Relaxed surfaces of Hf2TaN4 (Fd-3m)

Miller indices refer to the conventional cell with roughly a = 9.0 Å. A slab's termination, or an adsorbate's site, needn't be the most stable one. Unless it was free, the lattice is the bulk crystal's, which may come from another functional.

A (111) slab (16 Hf, 32 N and 8 Ta atoms), relaxed in RPBE:
56
Lattice="6.384 0 0 0 11.0574 0 0 0 25.425" pbc="T T F"
Hf 1.596 0.857 7.609
Ta 1.596 8.398 8.344
Ta 4.788 2.67 8.592
N 0.157 1.728 8.704
N 3.035 1.728 8.704
N 0.024 7.433 8.837
N 3.168 7.433 8.837
N 1.596 10.328 8.832
N 4.788 4.555 8.857
N 1.596 4.57 9.081
N 4.788 10.219 9.192
Hf 3.195 5.562 9.861
Hf 6.381 5.562 9.861
Hf 4.788 8.302 9.892
Hf 1.596 2.846 10.18
Hf 3.235 11.039 10.252
Hf 6.341 11.039 10.252
N 4.788 6.464 11.296
N 0.076 3.754 11.405
N 3.116 3.754 11.405
N 1.596 6.487 11.386
N 4.788 0.843 11.49
N 1.596 0.941 11.494
N 3.216 9.237 11.453
N 6.36 9.237 11.453
Ta 4.788 2.791 11.924
Ta 1.596 8.308 12.136
Hf 1.596 4.816 12.622
Hf 4.788 9.927 12.803
Ta 4.788 6.435 13.289
Ta 1.596 0.895 13.501
N 4.788 2.744 13.931
N 1.596 2.843 13.935
N 0.024 5.506 13.972
N 3.168 5.506 13.972
N 4.788 8.257 14.039
N 3.268 10.989 14.02
N 6.308 10.989 14.02
N 1.596 8.279 14.129
Hf 4.788 0.84 15.245
Hf 0.043 3.704 15.173
Hf 3.149 3.704 15.173
Hf 1.596 6.441 15.533
Hf 0.003 9.181 15.564
Hf 3.189 9.181 15.564
N 1.596 4.524 16.233
N 4.788 10.173 16.344
N 4.788 4.416 16.593
N 3.216 7.31 16.588
N 6.36 7.31 16.588
N 1.596 10.189 16.568
N 3.349 1.957 16.721
N 6.227 1.957 16.721
Ta 1.596 1.016 16.833
Ta 4.788 6.345 17.081
Hf 4.788 2.829 17.816

A (111) slab with H added as an adsorbate (1 H, 16 Hf, 32 N and 8 Ta atoms), relaxed in RPBE with the first 29 atoms held:
57
Lattice="6.384 0 0 0 11.0574 0 0 0 25.425" pbc="T T F"
Hf 1.596 0.857 6.359
Ta 1.596 8.398 7.094
Ta 4.788 2.67 7.342
N 0.157 1.728 7.454
N 3.035 1.728 7.454
N 4.788 4.555 7.607
N 0.024 7.433 7.587
N 3.168 7.433 7.587
N 1.596 10.328 7.582
N 1.596 4.57 7.831
N 4.788 10.219 7.942
Hf 3.195 5.562 8.611
Hf 6.381 5.562 8.611
Hf 4.788 8.302 8.642
Hf 1.596 2.846 8.93
Hf 3.235 11.039 9.002
Hf 6.341 11.039 9.002
N 4.788 6.464 10.046
N 1.596 6.487 10.136
N 4.788 0.843 10.24
N 1.596 0.941 10.244
N 0.076 3.754 10.155
N 3.116 3.754 10.155
N 3.216 9.237 10.203
N 6.36 9.237 10.203
Ta 4.788 2.791 10.674
Ta 1.596 8.308 10.886
Hf 1.596 4.816 11.372
Hf 4.788 9.927 11.553
Ta 4.788 6.437 12.027
Ta 1.596 0.908 12.234
N 1.595 2.844 12.733
N 4.788 2.777 12.693
N 0.018 5.514 12.743
N 3.174 5.514 12.743
N 4.788 8.255 12.792
N 3.257 10.993 12.765
N 6.319 10.993 12.765
N 1.596 8.285 12.879
Hf 4.789 0.855 13.959
Hf 0.043 3.718 13.956
Hf 3.147 3.716 13.956
Hf 1.596 6.451 14.265
Hf 0.003 9.202 14.3
Hf 3.188 9.202 14.3
N 1.595 4.55 15.013
N 4.788 10.188 15.082
N 3.23 7.32 15.325
N 6.346 7.321 15.325
N 1.596 10.18 15.339
N 3.349 1.932 15.437
N 6.226 1.933 15.439
N 4.787 4.458 15.478
Ta 1.595 1 15.621
Ta 4.788 6.417 15.928
Hf 4.786 2.747 16.545
H 4.791 6.481 17.725

A (111) slab with H added as an adsorbate (1 H, 16 Hf, 32 N and 8 Ta atoms), relaxed in RPBE with the first 29 atoms held:
57
Lattice="6.384 0 0 0 11.0574 0 0 0 25.425" pbc="T T F"
Hf 1.596 0.857 6.359
Ta 1.596 8.398 7.094
Ta 4.788 2.67 7.342
N 0.157 1.728 7.454
N 3.035 1.728 7.454
N 4.788 4.555 7.607
N 0.024 7.433 7.587
N 3.168 7.433 7.587
N 1.596 10.328 7.582
N 1.596 4.57 7.831
N 4.788 10.219 7.942
Hf 3.195 5.562 8.611
Hf 6.381 5.562 8.611
Hf 4.788 8.302 8.642
Hf 1.596 2.846 8.93
Hf 3.235 11.039 9.002
Hf 6.341 11.039 9.002
N 4.788 6.464 10.046
N 1.596 6.487 10.136
N 4.788 0.843 10.24
N 1.596 0.941 10.244
N 0.076 3.754 10.155
N 3.116 3.754 10.155
N 3.216 9.237 10.203
N 6.36 9.237 10.203
Ta 4.788 2.791 10.674
Ta 1.596 8.308 10.886
Hf 1.596 4.816 11.372
Hf 4.788 9.927 11.553
Ta 4.788 6.434 12.038
Ta 1.596 0.903 12.289
N 4.788 2.769 12.682
N 1.596 2.868 12.728
N 0.025 5.51 12.723
N 3.167 5.51 12.723
N 3.273 10.982 12.744
N 6.304 10.981 12.744
N 4.788 8.253 12.778
N 1.597 8.289 12.869
Hf 4.788 0.861 13.976
Hf 0.04 3.725 13.967
Hf 3.153 3.725 13.967
Hf 1.597 6.458 14.258
Hf 0.005 9.196 14.299
Hf 3.189 9.195 14.3
N 1.597 4.558 15.002
N 4.789 10.185 15.076
N 3.217 7.321 15.307
N 6.36 7.322 15.306
N 1.597 10.131 15.332
Ta 1.597 0.978 15.445
N 3.334 1.934 15.421
N 6.243 1.934 15.422
N 4.788 4.45 15.474
Ta 4.789 6.398 15.847
Hf 4.788 2.741 16.597
H 4.786 2.725 18.49
